Relaxed surfaces of Si5C2N4 (P63cm)

Miller indices refer to the conventional cell with roughly a = 5.2 Å, c = 9.8 Å. A slab's termination, or an adsorbate's site, needn't be the most stable one. Unless it was free, the lattice is the bulk crystal's, which may come from another functional.

A (10-10) slab (12 C, 24 N and 30 Si atoms), relaxed in r2SCAN:
66
Lattice="5.2506 0 0 0 9.8384 0 0 0 27.3615" pbc="T T F"
N 3.127 6.607 6.745
N 5.222 4.466 6.977
Si 3.751 5.154 7.076
Si 2.613 7.253 8.201
Si 0.86 4.909 8.302
C 2.627 4.234 8.366
C 2.619 9.068 8.373
Si 4.157 9.793 8.633
N 4.205 1.674 8.684
Si 2.736 2.505 8.659
N 1.071 6.605 8.681
N 1.557 1.677 9.472
N 3.679 6.616 9.533
Si 0 7.226 9.849
Si 1.765 9.767 9.802
Si 0.04 2.389 9.898
C 0.026 4.21 9.93
Si 3.523 4.953 9.921
C 0.02 9.102 9.901
N 4.793 1.692 11.385
N 2.634 4.648 11.422
Si 0.889 4.921 11.42
N 0.487 6.617 11.401
N 2.615 9.613 11.38
Si 4.361 9.831 11.424
Si 1.752 0.009 12.898
Si 0.003 2.363 12.922
C 0.006 4.214 12.944
Si 3.505 4.919 12.926
Si 0.004 7.271 12.913
C 0.001 9.127 12.918
N 1.555 1.707 13.256
N 3.702 6.617 13.278
N 4.174 1.698 14.083
N 1.07 6.626 14.105
Si 4.371 0 14.435
Si 2.621 2.352 14.449
C 2.625 4.208 14.444
Si 2.623 7.282 14.439
C 2.62 9.133 14.417
Si 0.873 4.928 14.463
Si 1.737 0.002 15.941
Si 3.515 4.912 15.938
N 5.242 9.567 15.94
N 2.138 1.698 15.961
N 0.01 4.694 15.982
N 3.083 6.611 15.977
Si 4.353 0.034 17.44
C 2.599 9.129 17.431
Si 2.625 2.307 17.512
C 2.606 4.183 17.46
Si 2.586 7.309 17.463
Si 0.86 4.848 17.56
N 4.197 1.697 17.829
N 1.068 6.596 17.889
N 1.554 1.686 18.68
Si 3.719 4.874 18.729
N 3.671 6.593 18.677
Si 5.14 7.424 18.703
C 0.006 4.149 18.988
C 5.249 9.153 18.996
Si 1.765 9.828 19.06
Si 0.012 2.334 19.16
Si 4.125 0.235 20.286
N 2.654 9.386 20.385
N 4.749 1.688 20.616

A (10-10) slab (12 C, 24 N and 30 Si atoms), relaxed in r2SCAN with the first 22 atoms held:
66
Lattice="5.2506 0 0 0 9.8384 0 0 0 25.8518" pbc="T T F"
Si 1.754 -0.001 11.407
Si 0 2.354 11.413
C 0 4.209 11.413
Si 3.497 4.918 11.407
Si 0 7.273 11.413
C 0 9.128 11.413
N 1.558 1.7 11.746
N 3.692 6.619 11.746
N 4.184 1.7 12.596
N 1.067 6.619 12.596
Si 4.379 -0.001 12.935
Si 2.625 2.354 12.929
C 2.625 4.209 12.929
Si 0.872 4.918 12.935
Si 2.625 7.273 12.929
C 2.625 9.128 12.929
Si 1.743 -0.001 14.445
N 2.134 1.7 14.445
N 0 4.651 14.445
Si 3.507 4.918 14.445
N 3.116 6.619 14.445
N 0 9.57 14.445
C 2.605 4.18 6.898
Si 0.958 4.866 6.944
C 2.646 9.099 6.898
Si 4.293 9.785 6.944
N 4.196 1.682 7.159
Si 2.727 2.493 7.199
N 1.055 6.601 7.159
Si 2.523 7.413 7.199
N 1.526 1.64 7.96
N 3.724 6.559 7.96
Si 3.501 4.856 8.336
Si 1.75 9.776 8.336
Si 0.011 2.346 8.383
C 0.001 4.186 8.412
Si 5.24 7.265 8.383
C 5.25 9.105 8.412
N 4.767 1.69 9.873
N 2.636 4.674 9.872
Si 0.892 4.906 9.922
N 0.484 6.609 9.873
N 2.615 9.594 9.872
Si 4.358 9.826 9.922
C 2.637 4.203 15.923
C 2.613 9.122 15.923
Si 2.632 2.356 15.98
Si 0.882 4.903 15.97
Si 2.618 7.275 15.98
Si 4.369 9.822 15.97
N 4.186 1.69 16.333
N 1.064 6.609 16.333
N 1.545 1.688 17.129
N 3.706 6.607 17.129
C 5.232 4.187 17.483
Si 3.494 4.901 17.509
C 0.018 9.107 17.483
Si 1.757 9.82 17.509
Si 0.011 2.339 17.588
Si 5.24 7.258 17.588
Si 4.236 0.174 18.75
Si 1.014 5.093 18.75
N 2.579 4.648 18.891
N 2.671 9.567 18.891
N 4.829 1.673 19.095
N 0.422 6.592 19.095

A (0001) slab (8 C, 16 N and 20 Si atoms), relaxed in r2SCAN with the first 22 atoms held:
44
Lattice="5.2506 0 0 -2.6253 4.5472 0 0 0 31.5416" pbc="T T F"
C 2.625 1.516 11.779
C 0 3.031 11.779
N 0 0 12.222
Si 3.507 0 12.489
Si 0.872 1.51 12.489
Si -1.754 3.037 12.489
N 3.116 0 14.19
N 1.067 1.848 14.19
N -1.558 2.699 14.19
Si 2.625 1.516 14.843
Si 0 3.031 14.843
C 2.625 1.516 16.698
C 0 3.031 16.698
N 0 0 17.141
Si 1.743 0 17.408
Si -0.872 1.51 17.408
Si 1.754 3.037 17.408
N 2.134 0 19.109
N -1.067 1.848 19.109
N 1.558 2.699 19.109
Si 2.625 1.516 19.762
Si 0 3.031 19.762
C 2.625 1.516 7.051
C 0 3.031 7.051
N 0 0 7.265
Si 1.727 0 7.537
Si -0.864 1.496 7.537
Si 1.762 3.051 7.537
N 2.077 0 9.297
N -1.038 1.798 9.297
N 1.587 2.749 9.297
Si 2.625 1.516 9.913
Si 0 3.031 9.913
C 2.625 1.516 21.624
C 0 3.031 21.624
N 0 0 22.038
Si 3.514 0 22.322
Si 0.868 1.504 22.322
Si -1.757 3.043 22.322
N 3.135 0 24.034
N 1.058 1.833 24.034
N -1.567 2.715 24.034
Si 2.625 1.516 24.714
Si 0 3.031 24.714

A (21-30) slab (24 C, 48 N and 60 Si atoms), relaxed in r2SCAN:
132
Lattice="9.8384 0 0 0 13.8918 0 0 0 24.0457" pbc="T T F"
N 1.634 11.516 6.807
N 4.599 4.985 6.948
N 1.704 0.404 7.133
Si 0.022 0.384 7.22
C 4.216 2.019 7.437
N 6.644 7.076 7.44
C 9.096 1.931 7.474
Si 2.533 12.721 7.499
Si 5.167 6.382 7.563
Si 2.541 1.799 7.667
Si 7.38 1.966 7.735
N 1.71 7.9 7.695
Si 4.835 3.663 7.905
N 6.564 0.515 7.954
Si 0.56 11.406 8.025
C 9.092 12.824 8.007
C 4.179 12.876 8.03
N 6.596 3.331 8.23
Si 0.314 8.373 8.327
Si 7.328 12.957 8.29
Si 4.807 0.61 8.417
N 4.527 9.954 8.721
N 9.7 9.972 8.716
N 1.67 2.659 8.815
Si 0.019 5.43 8.876
N 1.687 5.388 8.902
Si 2.391 7.031 8.959
Si 7.213 7.071 9.003
Si 9.819 2.365 9.104
C 4.214 6.985 9.122
Si 4.782 11.525 9.085
C 9.095 7.053 9.154
N 6.558 11.946 9.328
N 1.451 12.47 9.372
Si 2.383 3.998 9.699
C 4.205 3.976 9.717
C 9.09 4.006 9.706
Si 7.223 4.063 9.692
Si 4.892 8.669 9.662
Si 9.773 13.216 9.83
N 6.609 5.629 9.868
N 6.604 8.34 9.991
N 4.75 0.977 10.226
N 9.601 1.007 10.279
Si 4.895 5.652 10.263
N 1.675 7.584 10.538
Si 9.792 10.246 10.466
Si 4.917 2.64 10.796
N 1.641 10.291 10.848
Si 2.306 11.855 10.824
Si 0.003 7.301 10.943
C 4.143 11.921 10.881
C 9.037 11.89 10.947
N 6.601 3.104 10.967
Si 7.199 11.853 10.958
N 1.673 3.957 11.266
Si 4.867 13.554 11.39
Si 9.825 4.317 11.478
Si 2.35 8.868 11.484
C 4.182 8.895 11.491
Si 7.229 8.891 11.47
C 9.086 8.918 11.53
N 6.569 10.466 11.7
N 6.53 13.175 11.825
Si 9.773 1.343 12.045
N 4.652 5.948 12.011
N 9.571 5.959 12.035
Si 4.854 10.564 12.001
N 1.611 12.624 12.221
N 1.65 1.441 12.345
C 4.167 2.989 12.516
Si 2.31 3.017 12.576
Si 7.269 3.039 12.562
C 9.101 3.012 12.554
Si 4.906 7.591 12.568
Si 9.787 12.245 12.656
N 6.592 7.95 12.779
C 4.118 0.017 13.099
Si 2.28 0.055 13.088
Si 4.922 4.606 13.103
N 1.682 8.804 13.079
Si 7.225 0.052 13.222
N 6.56 1.616 13.198
Si 9.836 9.267 13.249
C 9.062 13.878 13.164
N 6.594 4.323 13.508
Si 4.873 1.661 13.579
Si 9.814 6.255 13.782
N 4.682 10.901 13.766
N 9.669 10.93 13.82
N 1.685 3.567 14.054
N 1.69 6.278 14.178
Si 4.853 12.583 14.215
C 4.171 7.901 14.34
Si 7.302 7.909 14.347
C 9.124 7.931 14.329
Si 9.811 3.238 14.384
Si 2.304 7.844 14.353
N 6.37 13.329 14.674
N 1.639 13.853 14.718
C 4.176 4.854 14.892
C 9.133 4.922 14.924
Si 4.9 9.542 14.941
Si 9.701 0.382 14.961
Si 2.294 4.837 15.043
Si 7.311 4.876 15.086
N 6.606 6.519 15.143
Si 4.938 6.477 15.17
N 6.589 9.248 15.231
N 4.78 1.935 15.33
N 9.446 1.953 15.325
Si 9.726 11.297 15.629
Si 5.233 3.534 15.719
N 1.676 8.576 15.815
Si 2.409 12.842 15.756
Si 5.479 0.501 16.021
C 9.098 12.923 16.016
C 4.173 12.975 16.039
Si 9.754 8.244 16.14
N 1.644 11.392 16.091
Si 2.46 9.941 16.31
N 6.629 4.007 16.351
Si 7.46 10.109 16.379
Si 0.247 5.525 16.483
Si 7.452 13.078 16.547
N 1.725 4.832 16.606
C 9.135 9.888 16.608
C 4.177 9.976 16.571
Si 4.941 11.523 16.825
N 6.623 11.503 16.913
N 9.518 6.922 17.098
N 6.553 0.392 17.239

A (11-20) slab (16 C, 32 N and 40 Si atoms), relaxed in r2SCAN:
88
Lattice="9.0943 0 0 0 9.8384 0 0 0 23.7301" pbc="T T F"
N 2.734 1.685 6.502
N 6.36 1.685 6.502
N 0 1.798 7.065
Si 1.569 2.629 7.169
Si 7.525 2.629 7.169
Si 0 0.149 7.382
Si 2.986 0.648 7.732
Si 6.109 0.648 7.732
C 1.541 4.222 7.845
C 7.554 4.222 7.845
C 1.534 9.145 7.928
C 7.56 9.145 7.928
N 4.547 4.617 7.991
N 0 6.594 8.147
N 4.547 9.816 8.133
Si 1.48 7.366 8.173
Si 7.614 7.366 8.173
Si 0 4.766 8.584
Si 3.063 4.796 8.645
Si 6.032 4.796 8.645
N 2.674 6.575 8.978
N 6.421 6.575 8.978
N 2.155 1.419 9.246
N 6.939 1.419 9.246
Si 1.544 9.751 9.806
Si 7.551 9.751 9.806
Si 4.547 9.766 9.879
N 4.547 1.607 10.285
N 0 4.703 10.431
Si 3.017 2.277 10.512
Si 6.077 2.277 10.512
C 2.992 4.111 10.489
C 6.102 4.111 10.489
Si 3.06 7.169 10.573
Si 6.034 7.169 10.573
N 0 9.562 10.614
C 3.042 8.994 10.654
C 6.052 8.994 10.654
N 4.547 6.485 10.986
Si 1.509 4.837 11.329
Si 4.547 4.779 11.3
Si 7.585 4.837 11.329
N 1.952 6.501 11.679
N 7.142 6.501 11.679
N 2.595 1.582 12.051
N 6.499 1.582 12.051
Si 0 9.698 12.43
Si 3.038 9.756 12.401
Si 6.056 9.756 12.401
N 0 1.565 12.744
C 1.505 4.075 13.076
C 7.59 4.075 13.076
N 4.547 4.642 13.116
Si 1.487 2.25 13.157
Si 7.608 2.25 13.157
Si 1.53 7.196 13.218
Si 7.564 7.196 13.218
C 1.555 9.03 13.241
C 7.539 9.03 13.241
N 4.547 9.622 13.3
N 0 6.526 13.445
Si 0 4.847 13.852
Si 3.003 4.832 13.924
Si 6.091 4.832 13.924
N 2.392 6.338 14.484
N 6.703 6.338 14.484
N 1.874 1.656 14.752
N 7.221 1.656 14.752
Si 1.485 9.715 15.085
Si 4.547 9.685 15.146
Si 7.61 9.715 15.085
N 4.547 1.675 15.583
Si 3.067 2.447 15.557
Si 6.027 2.447 15.557
N 0 4.897 15.597
N 0 9.536 15.74
C 3.013 4.225 15.802
C 6.081 4.225 15.802
C 3.007 9.141 15.885
C 6.088 9.141 15.885
Si 1.561 5.567 15.998
Si 7.533 5.567 15.998
Si 4.547 5.068 16.349
Si 2.978 7.548 16.561
Si 6.116 7.548 16.561
N 4.547 6.717 16.665
N 1.813 6.604 17.228
N 7.282 6.604 17.228

A (11-21) slab (20 C, 40 N and 50 Si atoms), relaxed in r2SCAN with the first 40 atoms held:
110
Lattice="9.0943 0 0 4.5472 10.1826 0 0 0 26.2887" pbc="T T F"
N 2.699 5.444 10.935
N 6.395 5.444 10.935
Si 3.031 0.92 11.341
Si 6.063 0.92 11.341
C 3.031 2.713 11.819
C 6.063 2.713 11.819
N 9.094 3.14 11.933
Si 4.547 8.379 12.418
Si 7.585 8.376 12.428
Si 10.604 8.376 12.428
Si 3.031 5.673 12.609
Si 6.063 5.673 12.609
N 7.246 10.07 12.678
N 10.943 10.07 12.678
Si 1.51 3.174 12.844
Si 7.585 3.174 12.844
Si 4.547 3.171 12.854
N 4.547 4.915 12.915
C 6.063 7.466 13.087
C 12.126 7.466 13.087
N 9.094 7.893 13.201
N 4.547 9.921 13.234
N 7.246 4.767 13.472
N 10.943 4.767 13.472
Si 1.516 0.244 13.877
Si 7.579 0.244 13.877
C 1.516 2.036 14.356
C 7.579 2.036 14.356
N 4.547 2.463 14.47
Si 6.057 7.699 14.965
Si 9.094 7.702 14.955
Si 12.132 7.699 14.965
Si 7.579 4.996 15.146
Si 10.61 4.996 15.146
N 6.395 9.393 15.214
N 11.793 9.393 15.214
Si 3.037 2.497 15.381
Si 6.057 2.497 15.381
Si 9.094 2.494 15.391
N 9.094 4.238 15.452
N 9.094 4.472 7.013
Si 4.547 9.843 7.142
N 2.727 1.282 7.5
N 6.367 1.282 7.5
N 4.547 6.279 7.496
Si 4.547 4.259 7.624
Si 7.573 9.907 7.737
Si 10.616 9.907 7.737
Si 7.608 4.475 7.754
Si 10.581 4.475 7.754
Si 5.984 7.064 7.836
Si 12.205 7.064 7.836
C 6.075 8.835 8.008
C 12.114 8.835 8.008
N 9.094 1.118 8.148
N 9.094 9.215 8.165
N 7.227 6.125 8.37
N 10.962 6.125 8.37
Si 1.553 1.629 8.684
Si 7.542 1.629 8.684
C 1.554 3.378 9.29
C 7.541 3.378 9.29
N 4.547 3.871 9.39
Si 6.055 9.083 9.918
Si 12.134 9.083 9.918
Si 9.094 9.009 9.964
N 1.883 0.57 10.088
N 7.212 0.57 10.088
Si 7.588 6.327 10.091
Si 10.6 6.327 10.091
Si 3.051 3.841 10.301
Si 6.043 3.841 10.301
Si 9.094 3.802 10.292
N 9.094 5.57 10.346
C 7.568 8.123 10.556
C 10.621 8.123 10.556
N 4.547 8.572 10.642
N 4.547 0.387 10.709
C 7.561 6.801 15.585
C 10.627 6.801 15.585
N 4.547 7.276 15.752
N 9.094 9.23 15.809
N 2.665 4.04 16.042
N 6.429 4.04 16.042
Si 7.573 9.732 16.421
Si 10.616 9.732 16.421
C 2.986 1.309 16.918
C 6.108 1.309 16.918
N 9.094 1.876 16.939
Si 4.547 6.732 17.472
Si 7.631 6.93 17.532
Si 10.558 6.93 17.532
Si 4.547 1.909 17.638
Si 2.909 4.221 17.82
Si 6.186 4.221 17.82
N 7.189 8.705 17.796
N 11 8.705 17.796
C 2.975 6.005 17.948
C 6.119 6.005 17.948
Si 1.426 1.955 17.973
Si 7.668 1.955 17.973
N 4.547 3.519 18
N 9.094 6.632 18.188
N 4.547 8.099 18.628
N 1.854 3.331 18.728
N 7.24 3.331 18.728
Si 5.889 9.09 18.728
Si 12.3 9.09 18.728
C 0.688 0.561 19.045
C 8.406 0.561 19.045

A (11-26) slab (32 C, 64 N and 80 Si atoms), relaxed in r2SCAN with the first 66 atoms held:
176
Lattice="9.0943 0 0 0 18.5719 0 0 0 24.846" pbc="T T F"
N 4.547 12.755 10.556
Si 0 9.296 10.711
Si 3.037 9.305 10.705
Si 6.057 9.305 10.705
Si 1.516 4.232 10.85
Si 7.579 4.232 10.85
Si 3.031 13.518 10.85
Si 6.063 13.518 10.85
N 1.848 12.267 10.861
N 7.246 12.267 10.861
C 3.031 7.441 11.032
C 6.063 7.441 11.032
C 1.516 16.727 11.032
C 7.579 16.727 11.032
N 1.848 2.564 11.121
N 7.246 2.564 11.121
Si 3.037 17.842 11.172
Si 6.057 17.842 11.172
Si 0 17.851 11.167
N 4.547 2.076 11.426
N 0 7.676 11.407
N 4.547 16.962 11.407
N 0 10.529 11.946
Si 1.51 7.078 12.096
Si 4.547 7.069 12.101
Si 7.585 7.078 12.096
Si 3.031 2.005 12.24
Si 6.063 2.005 12.24
Si 1.516 11.291 12.24
Si 7.579 11.291 12.24
N 2.699 10.04 12.251
N 6.395 10.04 12.251
C 1.516 5.215 12.423
C 7.579 5.215 12.423
C 3.031 14.501 12.423
C 6.063 14.501 12.423
N 2.699 0.338 12.512
N 6.395 0.338 12.512
Si 1.51 15.616 12.563
Si 4.547 15.625 12.558
Si 7.585 15.616 12.563
N 4.547 5.449 12.798
N 0 14.735 12.798
N 0 18.421 12.817
N 4.547 8.302 13.337
Si 0 4.842 13.492
Si 3.037 4.851 13.487
Si 6.057 4.851 13.487
N 1.848 7.813 13.642
N 7.246 7.813 13.642
Si 3.031 9.065 13.631
Si 6.063 9.065 13.631
Si 1.516 18.351 13.631
Si 7.579 18.351 13.631
C 3.031 2.988 13.814
C 6.063 2.988 13.814
C 1.516 12.274 13.814
C 7.579 12.274 13.814
Si 0 13.398 13.948
N 1.848 16.683 13.902
N 7.246 16.683 13.902
Si 3.037 13.389 13.954
Si 6.057 13.389 13.954
N 0 3.222 14.189
N 4.547 12.508 14.189
N 4.547 16.194 14.207
C 2.981 4.896 6.878
C 6.114 4.896 6.878
Si 4.547 5.647 7.188
N 0 9.063 7.153
N 4.547 14.52 7.233
N 4.547 18.066 7.216
Si 1.568 5.835 7.343
Si 7.527 5.835 7.343
N 0 5.158 7.377
N 2.827 10.134 7.503
N 6.268 10.134 7.503
Si 0 13.853 7.765
Si 3.052 14.811 7.833
Si 6.043 14.811 7.833
Si 1.416 8.942 7.99
Si 7.678 8.942 7.99
N 2.345 16.47 8.091
N 6.749 16.47 8.091
Si 3.222 17.893 8.142
Si 5.873 17.893 8.142
N 1.922 7.276 8.185
N 7.173 7.276 8.185
C 2.942 11.163 8.202
C 6.152 11.163 8.202
C 1.516 2.612 8.3
C 7.578 2.612 8.3
Si 2.976 3.68 8.301
Si 6.119 3.68 8.301
Si 0 3.592 8.411
N 4.547 2.887 8.622
N 4.547 6.644 8.6
N 0 12.219 8.648
N 0 15.134 9.061
Si 4.547 11.476 9.277
Si 3.026 6.547 9.412
Si 6.069 6.547 9.412
Si 1.41 11.524 9.361
Si 7.684 11.524 9.361
N 2.667 14.488 9.502
N 6.427 14.488 9.502
Si 1.509 15.771 9.482
Si 7.585 15.771 9.482
C 3.031 0.377 9.64
C 6.064 0.377 9.64
Si 1.498 1.514 9.725
Si 7.597 1.514 9.725
Si 4.547 1.55 9.745
N 2.632 4.878 9.664
N 6.462 4.878 9.664
C 1.479 9.669 9.713
C 7.615 9.669 9.713
N 0 0.588 10.013
N 0 4.318 10.063
N 4.547 9.902 10.06
N 0 6.067 14.738
Si 4.547 2.495 14.821
Si 1.526 2.68 14.874
Si 7.568 2.68 14.874
N 2.734 5.584 15.042
N 6.361 5.584 15.042
Si 3.031 16.099 15.034
Si 6.063 16.099 15.034
Si 1.529 6.829 15.066
Si 7.565 6.829 15.066
C 1.53 0.802 15.227
C 7.564 0.802 15.227
C 3.022 10.108 15.195
C 6.072 10.108 15.195
Si 1.497 11.188 15.325
Si 4.547 11.191 15.309
Si 7.598 11.188 15.325
N 2.687 14.427 15.344
N 6.407 14.427 15.344
N 4.547 0.891 15.555
N 0 10.32 15.607
N 0 13.718 15.577
N 4.547 3.668 16.052
Si 0 0.491 16.256
Si 0 8.743 16.338
Si 3.062 0.382 16.366
Si 6.032 0.382 16.366
Si 3.204 4.655 16.422
Si 5.89 4.655 16.422
N 1.867 3.479 16.488
N 7.227 3.479 16.488
C 1.535 7.898 16.534
C 7.559 7.898 16.534
Si 1.463 13.845 16.469
Si 7.631 13.845 16.469
Si 3.056 8.82 16.643
Si 6.039 8.82 16.643
C 3.049 17.073 16.632
C 6.045 17.073 16.632
N 1.869 12.164 16.748
N 7.225 12.164 16.748
N 4.547 8.239 17.011
N 4.547 11.702 17.026
N 0 17.561 17.059
Si 1.405 16.601 17.349
Si 7.689 16.601 17.349
N 0 1.742 17.559
Si 1.631 2.198 17.551
Si 7.463 2.198 17.551
Si 2.998 11.172 17.58
Si 6.096 11.172 17.58
C 0.759 15.012 17.696
C 8.336 15.012 17.696
Si 4.547 16.622 17.799
N 2.719 1.054 17.885
N 6.375 1.054 17.885

A (11-22) slab (20 C, 40 N and 50 Si atoms), relaxed in r2SCAN with the first 40 atoms held:
110
Lattice="9.0943 0 0 0 11.1518 0 0 0 25.3152" pbc="T T F"
N 4.547 5.609 10.551
Si 1.51 9.089 10.864
Si 4.547 9.094 10.855
Si 7.585 9.089 10.864
N 1.848 5.337 11.059
N 7.246 5.337 11.059
C 1.516 2.477 11.299
C 7.579 2.477 11.299
C 3.031 8.053 11.299
C 6.063 8.053 11.299
N 4.547 2.867 11.507
N 0 8.443 11.507
N 1.848 10.682 11.492
N 7.246 10.682 11.492
N 4.547 10.411 12
Si 0 2.688 12.411
Si 3.037 2.693 12.402
Si 6.057 2.693 12.402
Si 1.516 5.18 12.741
Si 7.579 5.18 12.741
Si 3.031 10.756 12.741
Si 6.063 10.756 12.741
N 0 4.372 12.867
Si 0 7.858 13.171
Si 3.037 7.853 13.18
Si 6.057 7.853 13.18
N 2.699 4.101 13.375
N 6.395 4.101 13.375
C 3.031 1.241 13.615
C 6.063 1.241 13.615
C 1.516 6.817 13.615
C 7.579 6.817 13.615
N 0 1.631 13.823
N 4.547 7.207 13.823
N 2.699 9.446 13.808
N 6.395 9.446 13.808
N 0 9.175 14.316
Si 1.51 1.457 14.718
Si 4.547 1.452 14.727
Si 7.585 1.457 14.718
N 4.378 5.306 7.017
N 1.869 3.588 7.056
N 4.415 1.942 7.261
Si 0.164 3.68 7.417
N 9.041 7.112 7.505
Si 2.957 4.847 7.778
Si 2.968 2.303 8.006
Si 5.661 5.182 7.969
Si 1.341 7.569 8.241
Si 7.678 7.615 8.244
Si 5.668 2.069 8.264
Si 5.873 10.286 8.327
Si 3.133 10.362 8.428
N 2.47 6.412 8.643
Si 9.071 10.276 8.605
N 6.451 6.547 8.678
N 2.499 0.823 8.889
C 1.539 9.263 8.926
N 6.407 0.76 9.024
C 6.092 3.707 9.006
C 7.522 9.269 8.959
C 3.076 3.682 9.209
N 0.046 3.95 9.2
N 4.508 9.695 9.282
N 9.058 0.472 9.691
Si 1.529 3.907 10.14
Si 7.624 3.912 10.082
Si 4.55 3.919 10.175
Si 7.533 0.842 10.397
Si 1.51 0.851 10.374
Si 2.997 6.402 10.385
Si 6.068 6.423 10.459
N 4.549 3.155 15.121
Si 2.998 3.906 15.091
Si 6.098 3.881 15.063
Si 1.538 9.505 15.084
Si 7.587 9.531 15.06
Si 4.507 6.439 15.45
Si 1.541 6.644 15.521
Si 7.543 6.602 15.501
N 1.856 2.796 15.738
N 7.265 2.813 15.728
C 2.955 5.53 15.905
C 6.087 5.525 15.89
C 1.552 11.12 15.943
C 7.526 11.12 15.965
N 4.536 0.529 16.106
N 9.079 6.082 16.137
N 1.89 8.233 16.159
N 7.201 8.217 16.168
N 4.51 7.65 16.637
Si 0.001 0.385 16.791
Si 3.113 0.319 17.139
Si 5.824 8.492 17.107
Si 5.937 0.396 17.172
N 0.02 1.858 17.548
Si 1.651 2.588 17.529
Si 7.515 2.625 17.541
Si 0 5.025 17.496
Si 3.037 8.149 17.498
Si 5.962 4.981 17.713
C 3.82 9.858 17.846
C 5.19 9.963 17.897
C 1.555 4.343 18.016
Si 3.01 5.481 18.022
C 7.596 4.368 18.114
N 2.739 1.537 18.165
N 6.38 1.614 18.159
N 4.538 4.908 18.43
N 2.55 6.994 18.555

A (11-22) slab (20 C, 40 N and 50 Si atoms), relaxed in r2SCAN with the first 40 atoms held:
110
Lattice="9.0943 0 0 0 11.1518 0 0 0 25.3152" pbc="T T F"
N 4.547 5.609 10.551
Si 1.51 9.089 10.864
Si 4.547 9.094 10.855
Si 7.585 9.089 10.864
N 1.848 5.337 11.059
N 7.246 5.337 11.059
C 1.516 2.477 11.299
C 7.579 2.477 11.299
C 3.031 8.053 11.299
C 6.063 8.053 11.299
N 4.547 2.867 11.507
N 0 8.443 11.507
N 1.848 10.682 11.492
N 7.246 10.682 11.492
N 4.547 10.411 12
Si 0 2.688 12.411
Si 3.037 2.693 12.402
Si 6.057 2.693 12.402
Si 1.516 5.18 12.741
Si 7.579 5.18 12.741
Si 3.031 10.756 12.741
Si 6.063 10.756 12.741
N 0 4.372 12.867
Si 0 7.858 13.171
Si 3.037 7.853 13.18
Si 6.057 7.853 13.18
N 2.699 4.101 13.375
N 6.395 4.101 13.375
C 3.031 1.241 13.615
C 6.063 1.241 13.615
C 1.516 6.817 13.615
C 7.579 6.817 13.615
N 0 1.631 13.823
N 4.547 7.207 13.823
N 2.699 9.446 13.808
N 6.395 9.446 13.808
N 0 9.175 14.316
Si 1.51 1.457 14.718
Si 4.547 1.452 14.727
Si 7.585 1.457 14.718
N 4.379 5.308 7.018
N 1.87 3.59 7.058
N 4.413 1.943 7.26
Si 0.163 3.688 7.415
N 9.043 7.113 7.523
Si 2.957 4.853 7.78
Si 2.969 2.312 8.003
Si 5.663 5.185 7.968
Si 1.344 7.579 8.25
Si 5.665 2.072 8.266
Si 7.679 7.627 8.254
Si 5.884 10.298 8.339
Si 9.06 10.334 8.482
Si 3.113 10.37 8.504
N 2.473 6.416 8.645
N 6.452 6.55 8.679
N 2.508 0.829 8.898
C 1.539 9.277 8.923
N 6.397 0.765 9.035
C 6.091 3.708 9.005
C 7.518 9.279 8.96
C 3.075 3.685 9.21
N 0.046 3.95 9.2
N 4.507 9.694 9.281
N 9.056 0.47 9.684
Si 1.527 3.907 10.14
Si 7.624 3.911 10.082
Si 4.55 3.92 10.175
Si 1.492 0.849 10.376
Si 7.542 0.838 10.395
Si 2.997 6.402 10.384
Si 6.069 6.423 10.456
N 4.549 3.155 15.122
Si 2.998 3.907 15.09
Si 6.098 3.882 15.062
Si 1.538 9.505 15.083
Si 7.587 9.531 15.059
Si 4.507 6.439 15.448
Si 1.542 6.643 15.52
Si 7.543 6.602 15.501
N 1.858 2.795 15.739
N 7.264 2.813 15.729
C 2.956 5.531 15.905
C 6.087 5.526 15.889
C 1.551 11.119 15.943
C 7.526 11.119 15.965
N 4.535 0.53 16.107
N 9.079 6.081 16.138
N 1.89 8.232 16.159
N 7.201 8.217 16.169
N 4.511 7.65 16.636
Si 0 0.385 16.792
Si 3.112 0.318 17.139
Si 5.825 8.492 17.107
Si 5.936 0.394 17.171
N 0.018 1.858 17.55
Si 1.649 2.589 17.53
Si 7.514 2.626 17.54
Si 9.093 5.023 17.496
Si 3.038 8.148 17.495
Si 5.96 4.982 17.711
C 3.82 9.857 17.846
C 5.19 9.962 17.897
C 1.551 4.342 18.02
Si 3.009 5.476 18.013
C 7.594 4.368 18.113
N 2.731 1.531 18.168
N 6.381 1.612 18.159
N 4.536 4.903 18.427
N 2.554 6.991 18.552
